Relaxed crystal structures

Lu2MnS4 (Fd-3m), relaxed in r2SCAN:
{"group": "Fd-3m", "origin": 2, "cell": {"a": 10.899}, "sites": [["Mn", "8a", 0.125, 0.125, 0.125], ["Lu", "16d", 0.5, 0.5, 0.5], ["S", "32e", 0.2547, 0.2547, 0.2547]]}

Y2CdS4 (Fd-3m), relaxed in r2SCAN:
{"group": "Fd-3m", "origin": 2, "cell": {"a": 11.249}, "sites": [["Cd", "8a", 0.125, 0.125, 0.125], ["Y", "16d", 0.5, 0.5, 0.5], ["S", "32e", 0.2569, 0.2569, 0.2569]]}

CdAl2S4 (I-4), relaxed in r2SCAN:
{"group": "I-4", "cell": {"a": 5.596, "c": 10.168}, "sites": [["Cd", "2a", 0, 0, 0], ["Al", "2b", 0, 0, 0.5], ["Al", "2c", 0, 0.5, 0.25], ["S", "8g", 0.2639, 0.2798, 0.1339]]}

Li2WS4 (I-4), relaxed in LDA:
{"group": "I-4", "cell": {"a": 5.355, "c": 10.124}, "sites": [["W", "2a", 0, 0, 0], ["Li", "2b", 0, 0, 0.5], ["Li", "2c", 0, 0.5, 0.25], ["S", "8g", 0.2531, 0.2099, 0.1278]]}

Li2WS4 (P-42c), relaxed in r2SCAN:
{"group": "P-42c", "cell": {"a": 5.963, "c": 12.038}, "sites": [["W", "2a", 0, 0, 0.25], ["Li", "2b", 0.5, 0, 0.25], ["Li", "2e", 0, 0, 0], ["S", "8n", 0.2144, 0.2084, 0.1434]]}

Ag2WS4 (P-42c), relaxed in r2SCAN:
{"group": "P-42c", "cell": {"a": 5.865, "c": 11.831}, "sites": [["W", "2a", 0, 0, 0.25], ["Ag", "2b", 0.5, 0, 0.25], ["Ag", "2e", 0, 0, 0], ["S", "8n", 0.211, 0.2366, 0.1446]]}

PdAl2S4 (Fddd), relaxed in r2SCAN:
{"group": "Fddd", "origin": 1, "cell": {"a": 7.762, "b": 7.938, "c": 22.931}, "sites": [["Pd", "8a", 0, 0, 0], ["Al", "16g", 0, 0, 0.1379], ["S", "32h", 0.2196, -0.0069, 0.0717]]}

Y2InS4 (Fd-3m), relaxed in r2SCAN:
{"group": "Fd-3m", "origin": 2, "cell": {"a": 11.334}, "sites": [["Y", "16c", 0, 0, 0], ["In", "8b", 0.375, 0.375, 0.375], ["S", "32e", 0.2419, 0.2419, 0.2419]]}

MgAl2S4 (P-42c), relaxed in r2SCAN:
{"group": "P-42c", "cell": {"a": 5.967, "c": 11.415}, "sites": [["Al", "2a", 0, 0, 0.25], ["Mg", "2b", 0.5, 0, 0.25], ["Al", "2e", 0, 0, 0], ["S", "8n", 0.2196, 0.1949, 0.1264]]}

Y2HgS4 (Fd-3m), relaxed in r2SCAN:
{"group": "Fd-3m", "origin": 2, "cell": {"a": 11.27}, "sites": [["Hg", "8a", 0.125, 0.125, 0.125], ["Y", "16d", 0.5, 0.5, 0.5], ["S", "32e", 0.2575, 0.2575, 0.2575]]}

Cu2WS4 (I-42m), relaxed in r2SCAN:
{"group": "I-42m", "cell": {"a": 5.42, "c": 10.607}, "sites": [["W", "2a", 0, 0, 0], ["Cu", "4c", 0, 0.5, 0], ["S", "8i", 0.2378, 0.2378, 0.1215]]}
